Relaxed point defects in ZrO2 (Pbca)

Each is one defect in a periodic cell, named by the atoms that it adds and removes. Nearby atoms may have rearranged, and its site needn't be the most stable one. Unless it was free, the lattice is the bulk crystal's, which may come from another functional.

O in place of one Zr atom (O65Zr31, charge -3, atomic moments summing to 0.9 μB), loosely relaxed in r2SCAN:
96
Lattice="0 0 10.5405 0 -10.0924 5.2703 10.1984 0 5.2703" pbc="T T T"
O 0.714 -2.958 1.96
Zr 1.323 -1.11 2.734
O 3.224 -2.206 3.349
O 0.033 -4.829 3.971
O 0.65 -2.141 4.574
O 5.767 -2.129 4.609
Zr 3.868 -1.161 5.09
Zr 1.291 -3.863 5.434
Zr 6.467 -3.846 5.443
O 0.821 -7.139 5.489
O 3.206 -2.938 5.937
O 8.354 -2.913 5.919
O 5.16 -5.251 6.513
O 7.593 -0.295 6.546
O 2.565 -0.224 6.516
O 2.576 -5.307 6.595
O 0.041 -0.222 6.577
O 5.087 -0.251 6.663
O 10.109 -0.31 6.717
O 0.662 -2.901 7.222
O 5.779 -2.928 7.237
O 2.051 -8.001 7.506
Zr 3.8 -8.943 7.679
Zr 3.842 -3.889 7.726
Zr 8.98 -3.86 7.714
Zr 1.278 -6.303 8.012
Zr 6.374 -6.215 8.071
Zr 6.39 -1.174 8.097
Zr 1.326 -1.103 8.11
O 4.475 -7.146 8.545
O 3.213 -2.198 8.591
O 8.311 -2.14 8.572
O 2.55 -4.863 9.114
O 5.13 -9.875 9.166
O 0.064 -9.845 9.169
O 7.672 -4.824 9.166
O 2.597 -9.914 9.306
O 7.655 -9.855 9.273
O 5.103 -4.796 9.265
O 6.848 -7.078 9.882
O 0.679 -2.144 9.871
O 5.771 -2.133 9.883
O 1.863 -7.118 9.964
Zr 8.892 -6.279 10.344
Zr 3.831 -6.249 10.324
Zr 8.993 -1.177 10.354
Zr 3.814 -1.115 10.373
Zr 1.301 -8.936 10.694
Zr 1.329 -3.882 10.671
Zr 6.396 -3.886 10.716
Zr 6.428 -8.887 10.757
O 8.788 -8.118 11.147
O 4.405 -7.998 11.174
O 3.24 -2.968 11.179
O 8.303 -2.926 11.197
O 0.032 -5.277 11.757
O 5.112 -5.294 11.788
O 10.176 -5.212 11.787
O 7.695 -0.235 11.806
O 2.57 -5.281 11.896
O 7.653 -5.297 11.931
O 2.663 -0.377 11.912
O 5.172 -0.225 11.884
O 5.76 -2.941 12.519
O 1.875 -7.983 12.563
O 6.745 -8.06 12.661
Zr 3.83 -8.953 13.031
Zr 8.9 -8.999 12.966
Zr 3.84 -3.89 12.981
Zr 8.958 -3.868 12.999
Zr 1.226 -6.19 13.245
Zr 6.339 -6.217 13.351
Zr 6.415 -1.161 13.368
O 9.541 -7.187 13.748
O 8.282 -2.137 13.843
O 4.358 -7.139 13.864
O 2.658 -9.943 14.45
O 2.552 -4.929 14.431
O 7.658 -4.828 14.429
O 5.165 -9.857 14.461
O 10.197 -4.838 14.532
O 7.708 -9.883 14.559
O 5.12 -4.815 14.557
O 1.846 -7.239 15.173
O 7.009 -7.147 15.164
Zr 8.93 -6.226 15.586
Zr 9.035 -1.06 15.638
Zr 3.899 -6.186 15.671
Zr 6.408 -8.94 16.005
O 9.559 -7.969 16.44
O 4.527 -7.948 16.468
O 7.708 -5.265 17.178
O 7.017 -7.976 17.792
Zr 8.958 -8.955 18.257
O 9.498 -7.149 19.053
O 10.153 -9.969 19.583

O in place of one Zr atom (O65Zr31, charge -5, atomic moments summing to 0.9 μB), loosely relaxed in r2SCAN:
96
Lattice="0 0 10.5405 0 -10.0924 5.2703 10.1984 0 5.2703" pbc="T T T"
O 0.726 -2.969 1.96
Zr 1.338 -1.107 2.709
O 3.275 -2.13 3.297
O 2.542 -4.755 3.894
O 0.687 -2.113 4.55
O 1.776 -7.034 4.602
O 5.777 -2.14 4.6
Zr 3.872 -1.14 5.062
Zr 3.553 -6.455 5.244
Zr 1.269 -3.873 5.396
Zr 6.355 -3.915 5.435
O 3.216 -2.856 5.93
O 8.319 -2.924 5.905
O 5.05 -5.304 6.543
O 7.621 -0.271 6.54
O 2.57 -0.221 6.472
O 2.454 -5.094 6.643
O 5.107 -0.25 6.632
O 0.057 -0.229 6.563
O 10.089 -0.455 6.699
O 2.691 -7.449 7.07
O 0.606 -2.906 7.19
O 5.76 -2.935 7.228
O 0.735 -8.114 7.279
Zr 3.921 -9.009 7.643
Zr 3.814 -3.887 7.711
Zr 8.973 -3.873 7.671
Zr 1.165 -6.318 7.963
Zr 6.334 -6.226 8.04
Zr 6.418 -1.172 8.062
Zr 1.328 -1.129 8.089
O 4.558 -7.224 8.6
O 3.194 -2.198 8.598
O 8.309 -2.16 8.564
O 7.65 -4.827 9.134
O 0.064 -9.88 9.171
O 5.181 -9.878 9.152
O 2.612 -9.828 9.227
O 2.575 -4.856 9.168
O 0.005 -4.838 9.225
O 10.179 -4.802 9.228
O 7.675 -9.882 9.262
O 5.092 -4.81 9.256
O 1.857 -7.172 9.819
O 0.683 -2.184 9.846
O 6.824 -7.034 9.885
O 5.764 -2.149 9.859
Zr 8.834 -6.259 10.313
Zr 3.823 -6.247 10.306
Zr 9.013 -1.186 10.325
Zr 3.816 -1.116 10.343
Zr 1.302 -8.931 10.681
Zr 1.336 -3.917 10.684
Zr 6.379 -3.899 10.708
Zr 6.461 -8.857 10.757
O 8.717 -8.112 11.058
O 4.379 -8.007 11.167
O 8.308 -2.955 11.164
O 3.234 -2.938 11.192
O 0.013 -5.272 11.749
O 10.138 -5.306 11.722
O 5.091 -5.297 11.779
O 7.731 -0.261 11.795
O 2.569 -5.308 11.916
O 7.615 -5.29 11.938
O 2.676 -0.282 11.885
O 5.213 -0.286 11.876
O 1.866 -7.99 12.493
O 5.787 -2.957 12.504
O 6.683 -8.05 12.651
Zr 8.998 -8.947 12.891
Zr 3.843 -8.933 13.014
Zr 3.837 -3.909 13.004
Zr 8.938 -3.905 12.977
Zr 1.279 -6.237 13.399
Zr 6.306 -6.221 13.416
Zr 6.445 -1.198 13.37
O 9.249 -7.076 13.807
O 8.291 -2.168 13.814
O 4.327 -7.148 13.891
O 2.673 -9.948 14.409
O 5.194 -9.887 14.434
O 7.748 -9.886 14.521
O 5.091 -4.812 14.54
O 7.629 -4.799 14.452
O 6.969 -7.133 15.209
Zr 8.9 -6.205 15.614
Zr 9.027 -1.114 15.62
Zr 6.478 -8.958 15.971
O 4.667 -8.068 16.406
O 9.547 -7.982 16.433
O 7.648 -5.262 17.164
O 7.052 -8 17.803
Zr 8.983 -8.965 18.259
O 9.49 -7.154 19.072
O 10.162 -10.009 19.567

O in place of one Zr atom (O65Zr31, charge +1, atomic moments summing to 0.8 μB), loosely relaxed in r2SCAN:
96
Lattice="0 0 10.5405 0 -10.0924 5.2703 10.1984 0 5.2703" pbc="T T T"
O 0.676 -2.942 1.975
Zr 1.312 -1.136 2.768
O 3.185 -2.228 3.36
O 0.645 -2.159 4.597
O 5.753 -2.113 4.613
O 1.912 -7.311 4.861
Zr 3.851 -1.179 5.081
Zr 1.294 -3.899 5.41
Zr 6.455 -3.823 5.446
O 1.324 -8.151 5.727
O 3.188 -2.944 5.938
O 8.335 -2.903 5.916
O 0.005 -5.353 6.467
O 5.14 -5.22 6.526
O 2.554 -0.221 6.503
O 7.607 -0.265 6.555
O 0.021 -0.243 6.577
O 5.099 -0.205 6.622
O 2.579 -5.305 6.664
O 10.125 -0.266 6.729
O 1.772 -7.973 7.037
O 0.644 -2.997 7.224
O 5.747 -2.907 7.241
Zr 3.886 -9.024 7.706
Zr 3.847 -3.852 7.721
Zr 8.935 -3.829 7.706
Zr 6.338 -6.226 8.047
Zr 1.211 -6.083 8.133
Zr 1.251 -1.183 8.063
Zr 6.368 -1.155 8.084
O 4.391 -7.168 8.508
O 3.226 -2.07 8.58
O 8.283 -2.116 8.572
O 5.149 -9.881 9.148
O 7.621 -4.802 9.148
O 0.056 -9.868 9.206
O 2.528 -4.768 9.169
O 10.183 -4.822 9.233
O 2.598 -9.866 9.259
O 7.679 -9.863 9.278
O 5.07 -4.814 9.26
O 1.921 -7.208 9.749
O 6.847 -7.092 9.858
O 0.66 -2.155 9.86
O 5.747 -2.116 9.898
Zr 3.828 -6.227 10.313
Zr 8.81 -6.135 10.304
Zr 8.962 -1.197 10.36
Zr 3.843 -1.171 10.455
Zr 1.288 -8.952 10.706
Zr 6.425 -8.926 10.704
Zr 1.295 -3.854 10.727
Zr 6.348 -3.868 10.715
O 4.451 -7.968 11.189
O 8.843 -8.03 11.206
O 3.221 -2.971 11.204
O 8.284 -2.945 11.19
O 0.005 -5.279 11.78
O 5.093 -5.285 11.794
O 7.683 -0.232 11.803
O 2.541 -5.308 11.883
O 7.632 -5.257 11.92
O 2.675 -0.332 11.936
O 5.178 -0.222 11.905
O 6.982 -7.969 12.538
O 5.721 -2.938 12.521
O 1.913 -7.967 12.554
Zr 3.849 -8.902 12.96
Zr 3.815 -3.93 13.002
Zr 8.916 -3.855 12.982
Zr 8.915 -9.019 13.057
Zr 1.163 -6.208 13.239
Zr 6.349 -6.156 13.359
Zr 6.442 -1.202 13.364
O 9.578 -7.196 13.828
O 8.299 -2.139 13.835
O 4.445 -7.162 13.872
O 2.601 -10.025 14.45
O 5.111 -9.853 14.435
O 7.643 -4.821 14.429
O 2.515 -5.05 14.456
O 10.177 -4.829 14.543
O 7.675 -9.872 14.564
O 5.107 -4.797 14.557
O 6.997 -7.161 15.137
Zr 8.889 -6.243 15.615
Zr 3.925 -6.176 15.695
Zr 9.047 -1.067 15.667
Zr 6.389 -8.938 15.992
O 4.48 -7.966 16.489
O 9.61 -7.939 16.508
O 7.676 -5.261 17.181
O 7.023 -7.967 17.77
Zr 8.952 -8.974 18.262
O 9.564 -7.208 19.194
O 10.18 -9.972 19.589

Zr in place of one O atom (O63Zr33, charge +2), loosely relaxed in r2SCAN:
96
Lattice="0 0 10.5405 0 -10.0924 5.2703 10.1984 0 5.2703" pbc="T T T"
O 0.585 -2.866 1.943
Zr 1.25 -1.136 2.822
O 2.953 -2.383 3.523
O 0.02 -4.837 3.881
O 5.633 -2.19 4.576
O 0.547 -2.106 4.679
Zr 1.504 -3.847 5.003
Zr 3.82 -1.196 5.122
Zr 6.393 -3.908 5.43
Zr 1.281 -8.879 5.52
O 8.292 -2.931 5.895
O 2.967 -2.805 6.161
O 5.136 -5.306 6.543
O 0.056 -4.742 6.477
O 2.582 -0.161 6.516
O 7.655 -0.221 6.505
O 2.544 -5.198 6.601
O 5.106 -0.246 6.635
O 10.175 -0.182 6.641
O 5.779 -2.905 7.186
O 2.008 -7.984 7.251
Zr 3.846 -8.961 7.736
Zr 8.913 -3.871 7.698
Zr 4.026 -3.927 7.765
Zr 1.378 -3.562 7.829
Zr 1.233 -6.303 8.101
Zr 6.413 -6.255 8.112
Zr 6.41 -1.158 8.074
Zr 1.362 -0.788 8.15
O 4.514 -7.22 8.588
O 8.278 -2.124 8.569
O 3.09 -2.158 8.65
O 5.101 -9.909 9.183
O 0.001 -9.846 9.166
O 0.002 -4.76 9.21
O 2.552 -4.824 9.184
O 7.657 -4.802 9.177
O 2.566 -9.94 9.273
O 7.649 -9.889 9.273
O 5.128 -4.896 9.311
O 0.614 -2.173 9.651
O 5.678 -2.193 9.821
O 1.927 -7.206 9.868
O 7.105 -7.195 9.883
Zr 3.819 -6.246 10.358
Zr 8.961 -6.134 10.35
Zr 3.841 -1.189 10.364
Zr 8.892 -1.169 10.371
Zr 1.25 -8.944 10.696
Zr 6.37 -8.934 10.697
Zr 6.382 -3.895 10.717
Zr 1.302 -3.876 10.783
O 4.491 -7.965 11.214
O 8.185 -2.873 11.238
O 9.673 -7.782 11.336
O 3.171 -2.914 11.286
O 0.014 -5.267 11.759
O 5.112 -5.304 11.809
O 2.529 -0.283 11.84
O 7.625 -0.215 11.801
O 7.657 -5.351 11.893
O 2.559 -5.31 11.876
O 5.086 -0.269 11.923
O 10.175 -0.232 11.949
O 1.901 -8.043 12.532
O 6.985 -8.017 12.522
O 5.736 -2.956 12.52
Zr 3.888 -8.917 12.979
Zr 8.887 -8.92 12.995
Zr 3.877 -3.94 12.965
Zr 8.714 -3.891 13.013
Zr 1.233 -6.304 13.288
Zr 6.339 -6.273 13.369
Zr 6.374 -1.177 13.362
O 4.475 -7.2 13.866
O 9.555 -7.158 13.87
O 8.216 -2.114 13.858
O 2.622 -5.002 14.31
O 5.127 -9.905 14.427
O 7.658 -9.874 14.542
O 7.602 -4.888 14.458
O 2.634 -9.771 14.628
O 5.082 -4.862 14.582
O 7.025 -7.21 15.155
O 1.862 -7.15 15.164
Zr 8.909 -6.218 15.64
Zr 8.946 -1.171 15.607
Zr 3.809 -6.272 15.67
Zr 6.356 -8.947 15.983
O 4.465 -8.016 16.476
O 9.577 -7.958 16.494
O 7.666 -5.285 17.193
O 6.997 -7.993 17.783
Zr 8.871 -8.908 18.275
O 9.515 -7.156 19.109
O 10.183 -9.749 19.799

Zr in place of one O atom (O63Zr33, charge +4), loosely relaxed in r2SCAN:
96
Lattice="0 0 10.5405 0 -10.0924 5.2703 10.1984 0 5.2703" pbc="T T T"
O 0.079 -0.04 1.88
O 0.544 -3.008 1.953
Zr 1.532 -1.42 2.599
O 3.334 -2.159 3.338
O 2.524 -4.806 3.908
O 0.663 -2.053 4.502
O 5.776 -2.105 4.607
O 1.86 -7.106 4.811
Zr 3.841 -1.22 5.155
Zr 1.249 -8.896 5.45
Zr 6.37 -3.903 5.41
Zr 1.277 -3.841 5.434
O 8.237 -2.914 5.948
O 3.163 -2.931 5.958
O 7.621 -0.252 6.38
O 5.089 -5.282 6.524
O 0.143 -0.161 6.546
O 5.152 -0.255 6.612
O 2.548 -5.225 6.664
O 2.709 -0.325 6.735
O 0.565 -2.865 7.191
O 5.695 -2.947 7.206
O 1.746 -7.991 7.39
Zr 3.768 -8.923 7.707
Zr 3.838 -3.891 7.747
Zr 8.884 -3.902 7.695
Zr 1.241 -6.063 8.027
Zr 6.44 -1.317 8.01
Zr 6.339 -6.242 8.052
Zr 1.335 -1.198 8.115
O 4.452 -7.22 8.598
O 8.233 -2.155 8.62
O 3.157 -2.192 8.657
O 4.976 -9.907 9.13
Zr 0.308 -8.82 9.06
O 7.602 -4.864 9.123
O 7.619 -9.876 9.159
O 2.533 -4.819 9.199
O 2.273 -9.931 9.308
O 5.067 -4.86 9.254
O 10.154 -4.784 9.279
O 1.794 -7.178 9.805
O 5.701 -2.214 9.826
O 6.948 -7.202 9.854
O 0.595 -2.108 9.925
Zr 3.765 -6.216 10.325
Zr 8.877 -6.179 10.287
Zr 9.017 -1.345 10.448
Zr 3.893 -1.209 10.381
Zr 6.24 -8.99 10.538
Zr 6.354 -3.951 10.691
Zr 1.245 -3.912 10.72
O 9.511 -7.983 11.044
Zr 1.786 -8.775 11.164
O 4.005 -8.113 11.168
O 8.238 -3.018 11.193
O 3.011 -2.8 11.361
O 7.674 -0.266 11.738
O 5.063 -5.335 11.771
O 10.188 -5.244 11.764
O 2.571 -0.167 11.781
O 7.635 -5.362 11.9
O 2.525 -5.285 11.902
O 5.11 -0.219 11.907
O 6.588 -8.032 12.426
O 5.71 -2.972 12.457
Zr 8.55 -8.77 12.628
O 1.997 -7.939 12.939
Zr 3.848 -3.951 12.986
Zr 8.891 -3.952 12.974
Zr 4.026 -8.968 13.151
Zr 6.338 -1.216 13.307
Zr 6.312 -6.208 13.377
Zr 1.222 -6.149 13.402
O 9.452 -7.098 13.721
O 8.252 -2.163 13.797
O 4.465 -7.161 13.926
O 0.034 -9.888 14.442
O 5.408 -9.915 14.444
O 7.621 -4.831 14.431
O 5.076 -4.826 14.536
O 10.167 -4.815 14.535
O 2.708 -9.862 14.619
O 8.478 -9.719 14.553
O 7.057 -7.241 15.073
Zr 8.871 -1.248 15.497
Zr 8.893 -6.21 15.643
Zr 3.787 -6.21 15.665
Zr 6.418 -8.913 16.042
O 9.783 -7.968 16.335
O 4.505 -7.964 16.537
O 7.628 -5.285 17.141
O 10.178 -5.294 17.066
O 7.132 -7.944 17.725
Zr 8.983 -8.939 18.202
O 9.539 -7.157 19.039

Zr in place of one O atom (O63Zr33, charge +6), loosely relaxed in r2SCAN:
96
Lattice="0 0 10.5405 0 -10.0924 5.2703 10.1984 0 5.2703" pbc="T T T"
O 0.444 -2.938 1.927
Zr 1.563 -1.52 2.698
O 3.386 -2.079 3.351
O 2.545 -4.671 3.848
O 0.743 -2.108 4.564
O 5.786 -2.085 4.619
Zr 3.848 -1.121 5.157
Zr 1.308 -3.855 5.419
Zr 6.387 -3.873 5.403
O 8.242 -2.951 5.92
O 3.19 -2.816 5.973
O 0.011 -5.318 6.488
O 5.13 -5.271 6.515
O 0.042 -0.229 6.54
O 7.721 -0.176 6.533
O 2.005 -10.002 6.646
O 2.611 -5.071 6.637
O 2.598 -0.196 6.645
O 5.148 -0.241 6.614
O 2.25 -7.541 7.077
O 5.762 -2.962 7.208
O 0.61 -2.993 7.254
Zr 3.943 -8.841 7.625
Zr 8.852 -3.929 7.684
Zr 3.928 -3.816 7.726
Zr 6.369 -6.25 8.041
Zr 1.33 -5.813 8.044
Zr 0.996 -8.673 8.108
Zr 1.296 -1.26 8.052
Zr 6.388 -1.252 8.054
O 9.995 -0.133 8.509
O 4.564 -7.218 8.6
O 8.14 -2.288 8.624
O 3.119 -2.158 8.625
O 5.046 -9.87 9.097
O 7.612 -9.935 9.208
O 5.127 -4.88 9.247
O 7.666 -4.946 9.151
O 10.162 -4.837 9.243
O 2.586 -4.728 9.238
O 2.379 -9.781 9.268
O 1.802 -7.247 9.685
O 7.152 -7.289 9.793
O 5.556 -2.218 9.812
O 0.555 -2.105 9.901
Zr 3.826 -6.227 10.336
Zr 8.897 -6.208 10.313
Zr 9.013 -1.276 10.265
Zr 3.81 -1.17 10.3
Zr 6.309 -8.98 10.576
Zr 6.413 -3.896 10.641
Zr 1.226 -3.854 10.728
Zr 1.395 -8.816 11.077
O 4.286 -8.033 11.132
O 8.323 -2.973 11.153
O 2.877 -2.618 11.482
O 9.811 -8.416 11.588
O 5.098 -5.276 11.745
O 0.012 -5.305 11.79
O 7.643 -0.306 11.785
O 7.655 -5.333 11.89
O 2.576 -5.207 11.864
O 4.991 -0.259 11.854
O 6.69 -7.927 12.348
O 5.753 -2.968 12.432
O 2.013 -7.883 12.675
Zr 8.875 -3.912 12.948
Zr 3.948 -8.91 13.028
Zr 3.898 -3.89 12.957
Zr 8.314 -8.736 13.173
Zr 6.289 -6.139 13.335
Zr 6.316 -1.217 13.318
Zr 1.294 -6.051 13.356
O 9.719 -7.27 13.815
O 8.205 -2.199 13.82
O 4.495 -7.14 13.894
O 5.151 -9.907 14.421
O 7.631 -4.907 14.436
O 5.084 -4.801 14.526
O 10.154 -4.803 14.542
O 7.629 -10.033 14.595
O 2.596 -9.842 14.567
O 7.297 -7.463 14.816
O 1.972 -6.953 15.139
Zr 1.128 -8.694 15.496
Zr 8.83 -1.268 15.516
Zr 8.944 -6.229 15.623
Zr 3.836 -6.185 15.664
Zr 6.394 -9.009 15.987
O 4.637 -7.917 16.454
O 9.667 -7.952 16.553
O 7.662 -5.351 17.119
O 7.081 -7.98 17.684
Zr 8.866 -9.012 18.216
O 9.829 -7.44 19.423
O 10.162 -9.99 19.613

Zr in place of one O atom (O63Zr33, charge +3, atomic moments summing to 0.7 μB), loosely relaxed in r2SCAN:
96
Lattice="0 0 10.5405 0 -10.0924 5.2703 10.1984 0 5.2703" pbc="T T T"
O 0.584 -2.864 1.943
Zr 1.248 -1.117 2.817
O 2.929 -2.407 3.538
O 0.021 -4.839 3.883
O 5.625 -2.196 4.568
O 0.533 -2.092 4.654
Zr 1.513 -3.81 4.941
Zr 3.827 -1.203 5.123
Zr 6.393 -3.91 5.422
Zr 1.276 -8.878 5.52
O 8.298 -2.932 5.894
O 2.94 -2.837 6.157
O 5.128 -5.303 6.54
O 0.089 -4.647 6.477
O 2.582 -0.179 6.522
O 7.656 -0.219 6.502
O 2.522 -5.231 6.646
O 5.107 -0.246 6.628
O 10.17 -0.179 6.639
O 5.772 -2.903 7.173
O 1.997 -8.022 7.279
Zr 3.862 -8.975 7.739
Zr 8.9 -3.87 7.703
Zr 4.033 -3.935 7.77
Zr 1.409 -3.532 7.839
Zr 1.249 -6.384 8.121
Zr 6.409 -6.256 8.11
Zr 6.404 -1.162 8.069
Zr 1.36 -0.74 8.166
O 4.5 -7.217 8.588
O 3.058 -2.14 8.623
O 8.265 -2.125 8.569
O 5.102 -9.916 9.182
O -0.001 -9.832 9.164
O 0.033 -4.751 9.196
O 2.537 -4.811 9.181
O 7.656 -4.802 9.176
O 2.569 -9.951 9.277
O 7.65 -9.89 9.272
O 5.128 -4.901 9.314
O 0.636 -2.183 9.626
O 5.654 -2.207 9.808
O 1.933 -7.214 9.871
O 7.108 -7.193 9.88
Zr 8.957 -6.13 10.348
Zr 3.835 -6.247 10.364
Zr 3.841 -1.193 10.367
Zr 8.88 -1.163 10.365
Zr 1.247 -8.961 10.704
Zr 6.373 -8.934 10.694
Zr 6.387 -3.892 10.718
Zr 1.293 -3.888 10.826
O 4.492 -7.964 11.214
O 8.174 -2.859 11.24
O 3.165 -2.919 11.285
O 9.694 -7.758 11.354
O 0.009 -5.269 11.769
O 5.118 -5.306 11.811
O 2.532 -0.285 11.839
O 7.622 -0.206 11.795
O 2.553 -5.317 11.868
O 7.678 -5.343 11.895
O 5.087 -0.278 11.915
O 10.172 -0.228 11.954
O 1.889 -8.07 12.547
O 6.989 -8.013 12.518
O 5.733 -2.956 12.518
Zr 3.899 -8.915 12.978
Zr 8.878 -8.922 12.993
Zr 3.889 -3.945 12.964
Zr 8.733 -3.877 13.012
Zr 1.229 -6.322 13.295
Zr 6.351 -6.268 13.369
Zr 6.38 -1.18 13.356
O 4.485 -7.204 13.874
O 9.572 -7.144 13.865
O 8.222 -2.107 13.857
O 2.625 -5.011 14.301
O 5.122 -9.912 14.426
O 7.652 -9.873 14.535
O 7.615 -4.882 14.453
O 2.634 -9.759 14.632
O 5.085 -4.866 14.579
O 1.863 -7.15 15.175
O 7.038 -7.208 15.152
Zr 8.907 -6.214 15.643
Zr 8.939 -1.174 15.61
Zr 3.809 -6.277 15.671
Zr 6.352 -8.943 15.975
O 4.457 -8.018 16.481
O 9.582 -7.953 16.493
O 7.661 -5.285 17.192
O 6.989 -7.993 17.781
Zr 8.858 -8.901 18.271
O 9.517 -7.158 19.114
O 10.181 -9.74 19.807

Zr in place of one O atom (O63Zr33, charge +1, atomic moments summing to 0.5 μB), loosely relaxed in r2SCAN:
96
Lattice="0 0 10.5405 0 -10.0924 5.2703 10.1984 0 5.2703" pbc="T T T"
O 0.59 -2.865 1.939
Zr 1.256 -1.126 2.804
O 2.995 -2.324 3.478
O 0.004 -4.821 3.915
O 5.661 -2.177 4.583
O 0.554 -2.059 4.615
Zr 1.429 -3.794 5.098
Zr 3.825 -1.191 5.111
Zr 6.403 -3.901 5.428
Zr 1.275 -8.896 5.496
O 8.302 -2.934 5.894
O 3.094 -2.836 6.122
O 5.152 -5.308 6.539
O 0.054 -4.939 6.537
O 2.564 -0.17 6.507
O 7.649 -0.227 6.506
O 2.564 -5.205 6.639
O 5.099 -0.251 6.644
O 10.175 -0.191 6.628
O 1.996 -7.998 7.235
O 5.816 -2.92 7.203
Zr 3.84 -8.952 7.727
Zr 8.92 -3.869 7.705
Zr 4.04 -3.938 7.766
Zr 1.394 -3.588 7.879
Zr 1.225 -6.303 8.086
Zr 6.42 -6.254 8.119
Zr 6.409 -1.159 8.078
Zr 1.317 -0.835 8.1
O 4.519 -7.225 8.59
O 3.09 -2.172 8.637
O 8.283 -2.117 8.567
O 5.102 -9.904 9.176
O 2.59 -4.877 9.201
O 0.014 -4.774 9.236
O 7.658 -4.809 9.18
O 2.562 -9.917 9.262
O 7.647 -9.881 9.274
O 5.142 -4.907 9.318
O 0.615 -2.167 9.676
O 5.674 -2.195 9.82
O 1.921 -7.211 9.875
O 7.091 -7.201 9.886
Zr 3.828 -1.194 10.348
Zr 3.814 -6.251 10.364
Zr 8.966 -6.135 10.375
Zr 8.903 -1.165 10.374
Zr 1.245 -8.933 10.69
Zr 6.364 -8.936 10.7
Zr 6.372 -3.902 10.726
Zr 1.314 -3.883 10.782
O 4.479 -7.982 11.212
O 8.194 -2.894 11.208
O 9.644 -7.832 11.308
O 3.186 -2.923 11.276
O 0.019 -5.266 11.778
O 5.106 -5.303 11.817
O 2.532 -0.28 11.813
O 7.621 -0.22 11.8
O 2.566 -5.308 11.908
O 7.646 -5.344 11.893
O 5.081 -0.262 11.916
O 10.16 -0.177 11.921
O 1.901 -8.017 12.53
O 6.975 -8.016 12.526
O 5.736 -2.951 12.52
Zr 3.867 -8.916 12.984
Zr 8.886 -8.92 12.987
Zr 3.864 -3.932 12.99
Zr 8.744 -3.87 12.987
Zr 1.243 -6.278 13.319
Zr 6.34 -6.265 13.373
Zr 6.372 -1.17 13.359
O 4.465 -7.194 13.865
O 9.531 -7.161 13.862
O 8.212 -2.108 13.853
O 5.116 -9.903 14.432
O 10.195 -9.825 14.42
O 2.602 -4.956 14.365
O 7.652 -9.875 14.548
O 7.613 -4.87 14.451
O 2.607 -9.796 14.595
O 5.085 -4.854 14.58
O 1.862 -7.153 15.171
O 7.017 -7.199 15.157
Zr 8.916 -6.201 15.634
Zr 8.943 -1.174 15.599
Zr 3.796 -6.242 15.675
Zr 6.348 -8.941 15.98
O 4.459 -8.003 16.469
O 9.563 -7.935 16.491
O 7.675 -5.285 17.195
O 6.991 -7.994 17.781
Zr 8.868 -8.889 18.271
O 9.52 -7.149 19.115
O 10.174 -9.764 19.772

Zr in place of one O atom (O63Zr33, charge +5, atomic moments summing to 0.7 μB), loosely relaxed in r2SCAN:
96
Lattice="0 0 10.5405 0 -10.0924 5.2703 10.1984 0 5.2703" pbc="T T T"
O 0.455 -2.971 1.935
Zr 1.58 -1.542 2.671
O 3.398 -2.106 3.359
O 2.549 -4.685 3.844
O 0.749 -2.112 4.56
O 5.799 -2.079 4.624
Zr 3.844 -1.12 5.154
Zr 1.306 -3.864 5.423
Zr 6.393 -3.868 5.41
O 8.252 -2.95 5.925
O 3.191 -2.826 5.972
O 0.018 -5.319 6.495
O 5.13 -5.264 6.515
O 0.026 -0.237 6.55
O 7.695 -0.178 6.529
O 2.089 -10.039 6.638
O 2.612 -5.085 6.636
O 2.597 -0.208 6.647
O 5.136 -0.236 6.619
O 2.213 -7.578 7.068
O 5.752 -2.95 7.208
O 0.616 -2.978 7.252
Zr 3.918 -8.844 7.618
Zr 8.856 -3.937 7.691
Zr 3.916 -3.809 7.726
Zr 6.365 -6.249 8.045
Zr 1.345 -5.863 8.052
Zr 1.286 -1.236 8.06
Zr 6.369 -1.242 8.068
Zr 0.971 -8.721 8.185
O 9.971 -0.25 8.358
O 4.562 -7.212 8.589
O 8.107 -2.309 8.633
O 3.118 -2.137 8.628
O 5.047 -9.87 9.092
O 7.612 -9.932 9.21
O 7.666 -4.952 9.16
O 5.125 -4.872 9.246
O 10.161 -4.84 9.25
O 2.585 -4.709 9.222
O 2.407 -9.834 9.274
O 1.887 -7.205 9.685
O 7.149 -7.288 9.797
O 5.544 -2.204 9.826
O 0.561 -2.098 9.918
Zr 9.03 -1.27 10.24
Zr 3.815 -6.233 10.324
Zr 8.905 -6.214 10.322
Zr 3.783 -1.14 10.313
Zr 6.3 -8.979 10.573
Zr 6.416 -3.879 10.636
Zr 1.228 -3.865 10.72
Zr 1.372 -8.856 11.02
O 4.323 -8.029 11.123
O 8.335 -2.963 11.152
O 2.884 -2.625 11.478
O 9.755 -8.374 11.582
O 5.105 -5.27 11.743
O 0.01 -5.31 11.784
O 7.64 -0.301 11.782
O 7.66 -5.322 11.894
O 2.578 -5.195 11.854
O 4.996 -0.254 11.855
O 6.694 -7.919 12.348
O 5.766 -2.967 12.439
O 2.031 -7.843 12.63
Zr 8.89 -3.907 12.948
Zr 3.92 -8.894 13.011
Zr 3.9 -3.898 12.95
Zr 8.311 -8.728 13.159
Zr 1.298 -6.071 13.336
Zr 6.294 -6.126 13.336
Zr 6.324 -1.209 13.316
O 8.22 -2.191 13.825
O 9.703 -7.27 13.855
O 4.493 -7.125 13.882
O 5.137 -9.889 14.422
O 7.634 -4.896 14.438
O 5.089 -4.791 14.528
O 10.163 -4.809 14.536
O 7.639 -10.027 14.589
O 2.58 -9.82 14.566
O 7.275 -7.452 14.823
O 1.978 -6.959 15.136
Zr 8.83 -1.255 15.526
Zr 1.144 -8.68 15.576
Zr 8.943 -6.237 15.624
Zr 3.841 -6.177 15.658
Zr 6.396 -9.007 15.989
O 4.625 -7.919 16.449
O 9.634 -7.93 16.595
O 7.658 -5.345 17.13
O 7.066 -7.985 17.695
Zr 8.877 -9.002 18.225
O 9.829 -7.431 19.43
O 10.168 -9.974 19.647
